Relaxed point defects in HfTi2Mo3C6 (P63/mcm)

Each is one defect in a periodic cell, named by the atoms that it adds and removes. Nearby atoms may have rearranged, and its site needn't be the most stable one. Unless it was free, the lattice is the bulk crystal's, which may come from another functional.

Cu in place of one Hf atom (C48CuHf7Mo24Ti16), relaxed in r2SCAN:
96
Lattice="0 0 10.3781 10.5734 0 0 -5.2867 9.1568 0" pbc="T T T"
Cu 0 0 0
Hf 5.287 0 0
Ti 2.568 1.483 0
Ti 8.005 1.483 0
Ti 0 2.965 0
Ti 5.287 3.052 0
Hf -2.643 4.578 0
Hf 2.643 4.578 0
Ti 0 6.105 0
Ti 5.287 6.192 0
Ti -2.719 7.674 0
Ti 2.719 7.674 0
C 3.464 0 1.299
C 8.804 0 1.307
C 0.884 1.532 1.307
C 6.188 1.561 1.311
C -1.732 3 1.299
C 3.544 3.017 1.311
C 0.841 4.578 1.311
C 6.128 4.579 1.311
C -1.743 6.139 1.311
C 3.555 6.157 1.299
C -4.402 7.625 1.307
C 0.902 7.596 1.311
Mo 1.746 0 2.581
Mo 7.03 0 2.602
Mo -0.873 1.512 2.581
Mo 4.404 1.521 2.595
Mo 1.772 3.069 2.602
Mo 7.054 3.053 2.595
Mo -0.885 4.574 2.595
Mo 4.402 4.583 2.595
Mo -3.515 6.088 2.602
Mo 1.768 6.103 2.595
Mo -0.883 7.636 2.595
Mo 4.414 7.645 2.581
C 3.473 0 3.881
C 8.767 0 3.878
C 0.903 1.565 3.878
C 6.185 1.562 3.883
C -1.736 3.007 3.881
C 3.547 3.019 3.883
C 0.841 4.581 3.883
C 6.128 4.576 3.883
C -1.74 6.138 3.883
C 3.55 6.149 3.881
C -4.383 7.592 3.878
C 0.899 7.595 3.883
Hf 0 0 5.189
Hf 5.287 0 5.189
Ti 2.642 1.525 5.189
Ti 7.932 1.525 5.189
Ti 0 3.05 5.189
Ti 5.287 3.052 5.189
Hf -2.643 4.578 5.189
Hf 2.643 4.578 5.189
Ti 0 6.105 5.189
Ti 5.287 6.107 5.189
Ti -2.645 7.632 5.189
Ti 2.645 7.632 5.189
C 1.807 0 6.5
C 7.101 0 6.497
C -0.903 1.565 6.5
C 4.388 1.562 6.495
C 1.736 3.007 6.497
C 7.027 3.019 6.495
C -0.841 4.581 6.495
C 4.445 4.576 6.495
C -3.55 6.149 6.497
C 1.74 6.138 6.495
C -0.899 7.595 6.495
C 4.383 7.592 6.5
Mo 3.543 0 7.776
Mo 8.828 0 7.797
Mo 0.873 1.512 7.797
Mo 6.17 1.521 7.783
Mo -1.772 3.069 7.776
Mo 3.519 3.053 7.783
Mo 0.885 4.574 7.783
Mo 6.172 4.583 7.783
Mo -1.768 6.103 7.783
Mo 3.515 6.088 7.776
Mo -4.414 7.645 7.797
Mo 0.883 7.636 7.783
C 1.769 0 9.072
C 7.109 0 9.079
C -0.884 1.532 9.072
C 4.385 1.561 9.067
C 1.732 3 9.079
C 7.029 3.017 9.067
C -0.841 4.578 9.067
C 4.446 4.579 9.067
C 1.743 6.139 9.067
C -3.555 6.157 9.079
C -0.902 7.596 9.067
C 4.402 7.625 9.072

Cu in place of one Ti atom (C48CuHf8Mo24Ti15), relaxed in r2SCAN:
96
Lattice="0 0 10.3781 10.5734 0 0 -5.2867 9.1568 0" pbc="T T T"
Hf 5.287 0 0
Hf 0 0.054 0
Ti 2.594 1.555 0
Ti 7.979 1.555 0
Cu 0 3.052 0
Ti 5.287 3.051 0
Hf -2.597 4.551 0
Hf 2.597 4.551 0
Ti 0 6.048 0
Ti 5.287 6.105 0
Ti -2.643 7.631 0
Ti 2.643 7.631 0
C 8.774 0.012 1.303
C 0.915 1.554 1.344
C 6.182 1.565 1.312
C 3.533 3.014 1.303
C 8.819 3.009 1.344
C 0.84 4.594 1.344
C 6.13 4.577 1.305
C -1.733 6.131 1.303
C 3.543 6.138 1.305
C -4.386 7.598 1.305
C 0.907 7.599 1.312
C -1.803 9.15 1.312
Mo 7.041 0.006 2.597
Mo -0.877 1.518 2.602
Mo 4.405 1.516 2.597
Mo 1.767 3.06 2.602
Mo 7.033 3.06 2.606
Mo -0.89 4.579 2.602
Mo 4.394 4.58 2.593
Mo 1.777 6.115 2.606
Mo 7.053 6.093 2.593
Mo -0.872 7.635 2.597
Mo 4.413 7.64 2.593
Mo -3.523 9.139 2.606
C 8.771 0.003 3.883
C 0.905 1.558 3.886
C 6.182 1.563 3.886
C 3.542 3.016 3.883
C 8.827 3.015 3.886
C 0.841 4.583 3.886
C 6.12 4.58 3.884
C -1.74 6.138 3.883
C 3.55 6.145 3.884
C 0.906 7.6 3.886
C 6.19 7.588 3.884
C -1.802 9.151 3.886
Hf 5.287 0 5.189
Ti 2.641 1.527 5.189
Ti 7.932 1.527 5.189
Ti 0 3.052 5.189
Ti 5.287 3.051 5.189
Hf -2.645 4.579 5.189
Hf 2.645 4.579 5.189
Ti 0 6.102 5.189
Ti 5.287 6.105 5.189
Ti -2.642 7.631 5.189
Ti 2.642 7.631 5.189
Hf -5.287 9.155 5.189
C 1.802 0.003 6.495
C 4.391 1.563 6.492
C 9.668 1.558 6.492
C 1.746 3.015 6.492
C 7.031 3.016 6.495
C -0.841 4.583 6.492
C 4.454 4.58 6.494
C 1.74 6.138 6.495
C 7.023 6.145 6.494
C -0.906 7.6 6.492
C 4.383 7.588 6.494
C 1.802 9.151 6.492
Mo 3.532 0.006 7.781
Mo 0.877 1.518 7.777
Mo 6.169 1.516 7.781
Mo -1.767 3.06 7.777
Mo 3.54 3.06 7.772
Mo 0.89 4.579 7.777
Mo 6.18 4.58 7.785
Mo -1.777 6.115 7.772
Mo 3.52 6.093 7.785
Mo 0.872 7.635 7.781
Mo 6.16 7.64 7.785
Mo 3.523 9.139 7.772
C 9.658 1.554 9.034
C 1.755 3.009 9.034
C -0.84 4.594 9.034
C 1.799 0.012 9.075
C 4.391 1.565 9.066
C 7.041 3.014 9.075
C 4.444 4.577 9.073
C -3.543 6.138 9.073
C 1.733 6.131 9.075
C -0.907 7.599 9.066
C 4.386 7.598 9.073
C 1.803 9.15 9.066

Cu in place of one Mo atom (C48CuHf8Mo23Ti16), relaxed in r2SCAN:
96
Lattice="0 0 10.3781 10.5734 0 0 -5.2867 9.1568 0" pbc="T T T"
Ti 2.641 1.515 0.046
Hf -5.266 9.149 0.039
Ti -2.661 7.632 0.055
C 3.525 0.007 1.308
C 0.879 1.628 1.293
C 6.199 1.559 1.298
C -1.745 3.021 1.302
C 3.545 3.015 1.312
C 0.833 4.593 1.297
C 6.119 4.56 1.297
C -1.744 6.142 1.314
C 3.541 6.132 1.302
C 6.158 7.519 1.277
C 0.909 7.597 1.3
C 3.494 9.155 1.315
Mo 7.045 0.001 2.595
Cu 1.904 0.268 2.595
Mo 4.443 1.531 2.596
Mo 9.686 1.529 2.596
Mo 1.752 3.1 2.595
Mo 7.055 3.056 2.595
Mo -0.892 4.584 2.595
Mo 4.394 4.571 2.595
Mo 1.767 6.104 2.595
Mo 7.037 6.075 2.595
Mo -0.861 7.625 2.596
Mo 4.415 7.624 2.596
C 3.525 0.007 3.883
C 0.879 1.628 3.897
C 6.199 1.559 3.893
C -1.745 3.021 3.889
C 3.545 3.016 3.879
C 0.832 4.593 3.894
C 6.119 4.56 3.893
C -1.744 6.142 3.877
C 3.541 6.132 3.889
C 6.157 7.519 3.914
C 0.909 7.597 3.891
C 3.494 9.155 3.876
Ti 2.641 1.515 5.145
Ti -2.661 7.632 5.136
Hf 5.302 0 5.207
Ti 7.944 1.525 5.196
Ti 5.287 3.048 5.209
Ti 0.001 3.064 5.216
Hf 2.641 4.576 5.2
Hf 7.928 4.579 5.196
Ti -0.004 6.114 5.204
Ti 5.285 6.09 5.209
Ti 2.655 7.628 5.193
Hf -5.266 9.149 5.152
C -0.891 1.554 6.494
C 4.384 1.552 6.498
C 1.738 3.013 6.499
C 7.032 3.014 6.496
C -0.848 4.588 6.506
C 4.436 4.56 6.51
C 1.743 6.14 6.496
C 7.027 6.14 6.499
C -0.904 7.6 6.497
C 4.394 7.598 6.495
C -3.482 9.155 6.483
C 1.813 9.155 6.503
Mo 8.835 -0.001 7.785
Mo 0.88 1.515 7.784
Mo 6.167 1.52 7.785
Mo 3.513 3.042 7.784
Mo -1.765 3.056 7.785
Mo 0.889 4.58 7.784
Mo 6.176 4.573 7.785
Mo -1.772 6.111 7.785
Mo 3.519 6.098 7.785
Mo -4.407 7.638 7.784
Mo 0.882 7.636 7.785
Mo -1.757 9.155 7.784
C -0.891 1.554 9.075
C 4.384 1.552 9.071
C 1.738 3.013 9.07
C 7.032 3.014 9.073
C -0.847 4.588 9.063
C 4.436 4.56 9.059
C 1.743 6.14 9.073
C 7.027 6.14 9.07
C -0.904 7.6 9.072
C 4.394 7.598 9.074
C -3.482 9.155 9.086
C 1.813 9.155 9.066
Hf 5.302 -0.001 10.362
Ti 7.945 1.525 10.374
Ti 5.287 3.048 10.36
Ti 0.001 3.064 10.353
Hf 2.641 4.576 10.369
Hf 7.928 4.579 10.373
Ti -0.004 6.114 10.365
Ti 5.285 6.09 10.36
Ti 2.655 7.628 10.376

Cu in place of one C atom (C47CuHf8Mo24Ti16), relaxed in r2SCAN:
96
Lattice="0 0 10.3781 10.5734 0 0 -5.2867 9.1568 0" pbc="T T T"
Hf 0.021 0.002 0.016
Ti 7.952 1.536 0.006
Ti 5.28 3.04 0.025
Ti -0.008 3.06 0.014
Hf 2.647 4.596 0.003
Hf 7.934 4.564 0.004
Ti -0.006 6.121 0.024
Ti 5.279 6.099 0.014
Ti 2.666 7.624 0.006
C 8.77 0.002 1.316
C 0.882 1.57 1.309
C 6.212 1.576 1.298
C -1.736 3.018 1.307
C 3.565 3.034 1.305
C 0.847 4.574 1.318
C 6.134 4.586 1.318
C -1.722 6.127 1.306
C 3.551 6.141 1.307
C 0.925 7.584 1.298
C 6.169 7.59 1.309
Cu 3.437 0.003 1.401
Mo 7.034 0.002 2.597
Mo 9.676 1.541 2.606
Mo 4.529 1.664 2.649
Mo 1.77 3.054 2.593
Mo 7.084 3.068 2.604
Mo -0.892 4.556 2.603
Mo 4.394 4.604 2.603
Mo -3.517 6.106 2.594
Mo 1.797 6.092 2.603
Mo -0.758 7.496 2.649
Mo 4.389 7.618 2.606
Mo 1.55 0.001 2.677
C 3.49 0.001 3.737
C 8.758 0.001 3.884
C 0.866 1.593 3.917
C 6.231 1.584 3.918
C -1.74 3.02 3.902
C 3.552 3.05 3.905
C 0.849 4.569 3.883
C 6.136 4.59 3.882
C -1.735 6.11 3.905
C 3.546 6.139 3.902
C 0.944 7.576 3.918
C 6.152 7.566 3.918
Ti 2.645 1.522 5.149
Ti -2.642 7.637 5.15
Hf 5.275 0.001 5.162
Hf 10.558 0.001 5.203
Ti 7.92 1.529 5.196
Ti 0.002 3.046 5.198
Ti 5.288 3.06 5.194
Hf -2.641 4.581 5.201
Hf 2.645 4.578 5.201
Ti 0.002 6.099 5.195
Ti 5.289 6.113 5.198
Ti 2.633 7.63 5.196
C 1.811 0.001 6.482
C 7.081 0.001 6.491
C -0.903 1.564 6.506
C 4.385 1.56 6.484
C 1.748 3.011 6.494
C 7.032 3.021 6.504
C -0.838 4.579 6.505
C 4.448 4.58 6.505
C -3.538 6.149 6.494
C 1.745 6.138 6.504
C -0.902 7.599 6.484
C 4.384 7.596 6.506
Mo 3.536 0.002 7.78
Mo 8.827 0.002 7.789
Mo 0.88 1.521 7.779
Mo 6.17 1.522 7.777
Mo -1.761 3.06 7.789
Mo 3.525 3.062 7.778
Mo 0.888 4.588 7.789
Mo 6.174 4.571 7.789
Mo -1.761 6.098 7.778
Mo 3.525 6.099 7.789
Mo -4.406 7.638 7.779
Mo 0.883 7.638 7.777
C 1.801 0.002 9.057
C 7.111 0.002 9.061
C -0.896 1.559 9.073
C 4.395 1.567 9.058
C 1.736 3.04 9.055
C 7.032 3.018 9.07
C -0.836 4.58 9.073
C 4.451 4.58 9.073
C 1.745 6.142 9.07
C 7.022 6.119 9.055
C -0.891 7.594 9.058
C 4.39 7.6 9.073
Ti 2.598 1.624 10.242
Ti -2.689 7.537 10.242
Hf 5.379 0.002 10.295
